Relaxed structures: HfNb2B4

One point defect at a time was put into HfNb2B4: B vacancy (3-fold site); Hf-on-Nb antisite; O interstitial. The perfect cell has 35 atoms. Its lattice was held, and the atoms relaxed.

HfNb2B4 (Immm), relaxed in r2SCAN+D3(BJ)-ATM:
{"group": "Immm", "cell": {"a": 3.155, "b": 3.35, "c": 14.144}, "sites": [["B", "4i", 0, 0, 0.4353], ["B", "4j", 0, 0.5, 0.133], ["Hf", "2a", 0, 0, 0], ["Nb", "4j", 0, 0.5, 0.3141]]}

A neutral B vacancy (3-fold site) in HfNb2B4 (Immm), 35-atom cell, relaxed in r2SCAN:
34
Lattice="-6.3236 3.357 0 3.1618 6.714 0 4.7427 1.6785 -7.0885" pbc="T T T"
B 3.156 3.354 -6.17
B -0.009 6.721 -6.176
B 6.333 6.707 -6.176
B 3.167 10.074 -6.17
B 3.162 6.714 -6.067
B 1.581 3.357 -5.205
B -1.586 6.708 -5.204
B 1.583 6.717 -5.185
B 4.74 6.711 -5.185
B 1.586 10.077 -5.204
Nb 3.154 1.672 -4.47
Nb 0.008 5.042 -4.47
Nb 0 8.393 -4.455
Nb 3.165 5.037 -4.442
Nb 3.158 8.392 -4.442
Nb -1.586 3.392 -2.616
Nb 1.581 3.357 -2.639
Nb -1.576 6.679 -2.616
Nb 1.587 6.719 -2.623
Nb -1.587 10.066 -2.623
B -3.234 5.031 -1.954
B 0.072 5.04 -1.954
B -0.011 1.689 -1.882
B 3.173 5.025 -1.882
B 0 8.393 -1.892
B -1.588 1.718 -0.916
B -4.749 5.043 -0.928
B 1.587 5.028 -0.928
B -1.573 8.353 -0.916
Hf -3.155 3.377 -0.002
Hf -0.006 3.379 -0.002
Hf -3.156 6.692 -0.002
Hf -0.007 6.694 -0.002
Hf 3.162 6.714 -0.01

A neutral B vacancy (3-fold site) in HfNb2B4 (Immm), 35-atom cell, relaxed in PBEsol:
34
Lattice="-6.2978 3.3341 0 3.1489 6.6682 0 4.7233 1.667 -7.0525" pbc="T T T"
B 3.143 3.331 -6.137
B -0.009 6.675 -6.143
B 6.307 6.661 -6.143
B 3.154 10.005 -6.137
B 3.149 6.668 -6.038
B 1.574 3.334 -5.174
B -1.579 6.663 -5.172
B 1.575 6.671 -5.155
B 4.722 6.666 -5.155
B 1.579 10.007 -5.172
Nb 3.142 1.661 -4.444
Nb 0.007 5.007 -4.444
Nb 3.152 5.001 -4.419
Nb 0 8.335 -4.429
Nb 3.146 8.336 -4.419
Nb 1.574 3.334 -2.628
Nb -1.579 3.369 -2.603
Nb -1.57 6.633 -2.603
Nb 1.58 6.673 -2.612
Nb -1.58 9.997 -2.612
B -0.01 1.677 -1.877
B -3.218 4.997 -1.947
B 0.069 5.005 -1.947
B 3.159 4.991 -1.877
B 0 8.335 -1.886
B -1.582 1.703 -0.914
B -4.729 5.008 -0.925
B 1.58 4.994 -0.925
B -1.567 8.299 -0.914
Hf -3.142 3.354 -0.003
Hf -0.006 3.355 -0.003
Hf -3.143 6.647 -0.003
Hf -0.007 6.648 -0.003
Hf 3.149 6.668 -0.009

A neutral B vacancy (3-fold site) in HfNb2B4 (Immm), 35-atom cell, relaxed in r2SCAN+D3(BJ)-ATM:
34
Lattice="-6.3096 3.35 0 3.1548 6.6999 0 4.7322 1.675 -7.0721" pbc="T T T"
B 3.149 3.347 -6.156
B -0.009 6.707 -6.162
B 6.319 6.693 -6.162
B 3.16 10.053 -6.156
B 3.155 6.7 -6.055
B 1.577 3.35 -5.193
B -1.582 6.695 -5.191
B 1.58 6.703 -5.172
B 4.73 6.697 -5.172
B 1.582 10.055 -5.191
Nb 3.147 1.669 -4.459
Nb 0.008 5.031 -4.459
Nb 3.158 5.026 -4.432
Nb 0 8.375 -4.444
Nb 3.151 8.374 -4.432
Nb 1.577 3.35 -2.634
Nb -1.582 3.386 -2.609
Nb -1.573 6.664 -2.609
Nb 1.583 6.705 -2.617
Nb -1.583 10.045 -2.617
B -0.011 1.685 -1.878
B -3.226 5.021 -1.949
B 0.071 5.029 -1.949
B 3.166 5.015 -1.878
B 0 8.375 -1.888
B -1.585 1.713 -0.914
B -4.738 5.032 -0.926
B 1.584 5.018 -0.926
B -1.57 8.336 -0.914
Hf -3.147 3.37 -0.002
Hf -0.006 3.372 -0.002
Hf -3.148 6.678 -0.002
Hf -0.007 6.679 -0.002
Hf 3.155 6.7 -0.01

A neutral Hf-on-Nb antisite in HfNb2B4 (Immm), 35-atom cell, relaxed in r2SCAN:
35
Lattice="-6.3236 3.357 0 3.1618 6.714 0 4.7427 1.6785 -7.0885" pbc="T T T"
B 3.161 3.364 -6.181
B -0.001 6.717 -6.171
B 3.163 6.712 -6.171
B 6.325 6.707 -6.181
B 3.162 10.071 -6.173
B 1.575 3.366 -5.214
B -1.576 6.724 -5.214
B 1.581 6.714 -5.207
B 4.738 6.704 -5.214
B 1.587 10.062 -5.214
Nb -0.005 5.039 -4.457
Nb 3.157 5.04 -4.451
Nb 0.005 8.388 -4.451
Nb 3.167 8.389 -4.457
Hf 3.162 1.679 -4.436
Nb -1.576 3.349 -2.629
Nb 1.576 3.365 -2.629
Nb -1.574 6.725 -2.625
Nb 1.581 6.714 -2.633
Nb -1.588 10.061 -2.625
B -0.002 1.68 -1.885
B -3.162 5.036 -1.867
B 0.002 5.034 -1.885
B 3.161 5.036 -1.884
B 0 8.392 -1.884
B -1.581 1.681 -0.918
B -4.741 5.038 -0.916
B -1.582 5.033 -0.916
B 1.581 5.033 -0.918
B -1.581 8.393 -0.912
Hf -0.001 0.002 -0.003
Hf -3.163 3.36 0
Hf 0 3.357 -0.002
Hf -3.16 6.711 0
Hf 0.001 6.712 -0.003

A neutral Hf-on-Nb antisite in HfNb2B4 (Immm), 35-atom cell, relaxed in PBEsol:
35
Lattice="-6.2978 3.3341 0 3.1489 6.6682 0 4.7233 1.667 -7.0525" pbc="T T T"
B 3.148 3.342 -6.148
B -0.001 6.671 -6.138
B 3.15 6.666 -6.138
B 6.299 6.66 -6.148
B 3.149 10.002 -6.139
B 1.568 3.344 -5.182
B -1.569 6.679 -5.182
B 1.574 6.668 -5.176
B 4.718 6.657 -5.182
B 1.58 9.992 -5.182
Hf 3.149 1.667 -4.411
Nb -0.004 5.005 -4.432
Nb 3.145 5.006 -4.427
Nb 0.004 8.331 -4.427
Nb 3.153 8.332 -4.432
Nb -1.569 3.327 -2.618
Nb 1.569 3.342 -2.618
Nb -1.568 6.678 -2.614
Nb 1.574 6.668 -2.622
Nb -1.581 9.992 -2.614
B -0.002 1.668 -1.881
B -3.149 5.001 -1.861
B 0.002 5 -1.881
B 3.148 5.001 -1.88
B 0 8.335 -1.88
B -1.575 1.669 -0.915
B -4.722 5.003 -0.913
B -1.575 4.999 -0.913
B 1.575 4.999 -0.915
B -1.574 8.335 -0.91
Hf -0.001 0.002 -0.003
Hf -3.151 3.337 0
Hf 0 3.334 -0.002
Hf -3.147 6.665 0
Hf 0.001 6.666 -0.003

A neutral Hf-on-Nb antisite in HfNb2B4 (Immm), 35-atom cell, relaxed in r2SCAN+D3(BJ)-ATM:
35
Lattice="-6.3096 3.35 0 3.1548 6.6999 0 4.7322 1.675 -7.0721" pbc="T T T"
B 3.154 3.357 -6.167
B -0.001 6.702 -6.157
B 3.156 6.697 -6.157
B 6.31 6.693 -6.167
B 3.155 10.05 -6.158
B 1.572 3.359 -5.201
B -1.573 6.71 -5.201
B 1.577 6.7 -5.195
B 4.727 6.69 -5.201
B 1.583 10.041 -5.201
Hf 3.155 1.675 -4.426
Nb -0.005 5.028 -4.446
Nb 3.15 5.029 -4.441
Nb 0.005 8.371 -4.441
Nb 3.16 8.371 -4.446
Nb -1.572 3.342 -2.623
Nb 1.572 3.358 -2.623
Nb -1.571 6.71 -2.62
Nb 1.577 6.7 -2.628
Nb -1.584 10.04 -2.62
B -0.002 1.676 -1.881
B -3.155 5.025 -1.863
B 0.002 5.023 -1.881
B 3.154 5.025 -1.88
B 0 8.374 -1.88
B -1.578 1.677 -0.916
B -4.731 5.027 -0.913
B -1.579 5.023 -0.913
B 1.578 5.023 -0.916
B -1.577 8.375 -0.91
Hf -0.001 0.002 -0.003
Hf 0 3.35 -0.002
Hf -3.156 3.353 0
Hf -3.153 6.697 0
Hf 0.001 6.698 -0.003

A neutral O interstitial in HfNb2B4 (Immm), 35-atom cell, relaxed in r2SCAN:
36
Lattice="-6.3236 3.357 0 3.1618 6.714 0 4.7427 1.6785 -7.0885" pbc="T T T"
Hf -1.584 5.033 -7.082
Hf 4.746 5.038 -7.082
Hf 1.577 8.394 -7.081
Hf 4.747 8.391 -7.081
B 3.167 3.379 -6.178
B -0.005 6.692 -6.178
B 3.149 6.721 -6.188
B 6.324 6.714 -6.198
B 3.174 10.064 -6.188
B 4.68 6.718 -5.32
B 1.644 10.067 -5.32
B 1.577 3.377 -5.21
B -1.581 6.714 -5.209
B 1.585 6.694 -5.21
Nb 3.159 1.79 -4.474
Nb -0.006 5.023 -4.461
Nb 3.168 5.048 -4.461
Nb 0.002 8.281 -4.474
Nb 3.162 8.393 -4.463
O 0 10.071 -3.656
Nb -1.531 3.354 -2.571
Nb 1.581 3.358 -2.63
Nb -1.581 6.714 -2.639
Nb 1.58 6.713 -2.63
Nb -1.631 10.074 -2.571
B 0 1.679 -1.869
B 0.003 5.036 -1.882
B 3.159 5.035 -1.882
B -3.164 5.111 -1.785
B 0.002 8.318 -1.785
B -1.576 1.674 -0.899
B -4.748 5.04 -0.899
B 1.581 5.036 -0.924
B -1.58 5.05 -0.912
B -1.582 8.378 -0.912
Hf -3.162 3.357 -0.001

A neutral O interstitial in HfNb2B4 (Immm), 35-atom cell, relaxed in PBEsol:
36
Lattice="-6.2978 3.3341 0 3.1489 6.6682 0 4.7233 1.667 -7.0525" pbc="T T T"
Hf 4.727 5.004 -7.047
Hf 1.571 8.336 -7.045
Hf 4.727 8.334 -7.045
Hf 1.571 11.666 -7.047
B 3.137 6.674 -6.153
B 6.298 6.668 -6.161
B 3.16 9.996 -6.153
B 3.153 3.357 -6.146
B -0.004 6.645 -6.146
B 4.667 6.672 -5.281
B 1.631 9.999 -5.281
B 1.569 3.356 -5.18
B 1.579 6.647 -5.18
B -1.574 6.668 -5.18
Nb 3.146 1.779 -4.451
Nb 0.003 8.223 -4.451
Nb -0.006 4.989 -4.436
Nb 3.155 5.013 -4.436
Nb 3.149 8.335 -4.438
O 0 10.002 -3.639
Nb -1.522 3.333 -2.562
Nb 1.574 3.336 -2.619
Nb -1.574 6.668 -2.626
Nb 1.574 6.666 -2.619
Nb -1.627 10.004 -2.562
B 0 1.667 -1.864
B 0.004 5.003 -1.876
B 3.145 4.999 -1.876
B -3.151 5.072 -1.786
B 0.002 8.265 -1.786
B -1.569 1.662 -0.897
B -4.729 5.006 -0.897
B -1.571 5.016 -0.909
B 1.574 5.001 -0.919
B -1.577 8.321 -0.909
Hf -3.149 3.334 -0.002

A neutral O interstitial in HfNb2B4 (Immm), 35-atom cell, relaxed in r2SCAN+D3(BJ)-ATM:
36
Lattice="-6.3096 3.35 0 3.1548 6.6999 0 4.7322 1.675 -7.0721" pbc="T T T"
Hf -1.581 5.022 -7.065
Hf 4.736 5.028 -7.065
Hf 1.573 8.376 -7.064
Hf 4.736 8.373 -7.064
B 3.159 3.372 -6.165
B -0.005 6.678 -6.165
B 3.143 6.706 -6.174
B 6.31 6.7 -6.183
B 3.167 10.043 -6.174
B 4.67 6.704 -5.306
B 1.639 10.046 -5.306
B 1.573 3.371 -5.198
B -1.577 6.7 -5.197
B 1.582 6.679 -5.198
Nb 3.152 1.787 -4.464
Nb 0.003 8.263 -4.464
Nb 3.155 8.375 -4.452
Nb -0.006 5.012 -4.45
Nb 3.161 5.037 -4.45
O 0 10.05 -3.648
Nb -1.526 3.348 -2.566
Nb 1.578 3.351 -2.625
Nb -1.577 6.7 -2.633
Nb 1.577 6.699 -2.625
Nb -1.628 10.052 -2.566
B 0 1.675 -1.865
B 0.003 5.025 -1.878
B 3.152 5.024 -1.878
B -3.157 5.099 -1.783
B 0.002 8.301 -1.783
B -1.573 1.671 -0.897
B -4.737 5.029 -0.897
B -1.576 5.04 -0.91
B 1.577 5.025 -0.921
B -1.579 8.36 -0.91
Hf -3.155 3.35 -0.002
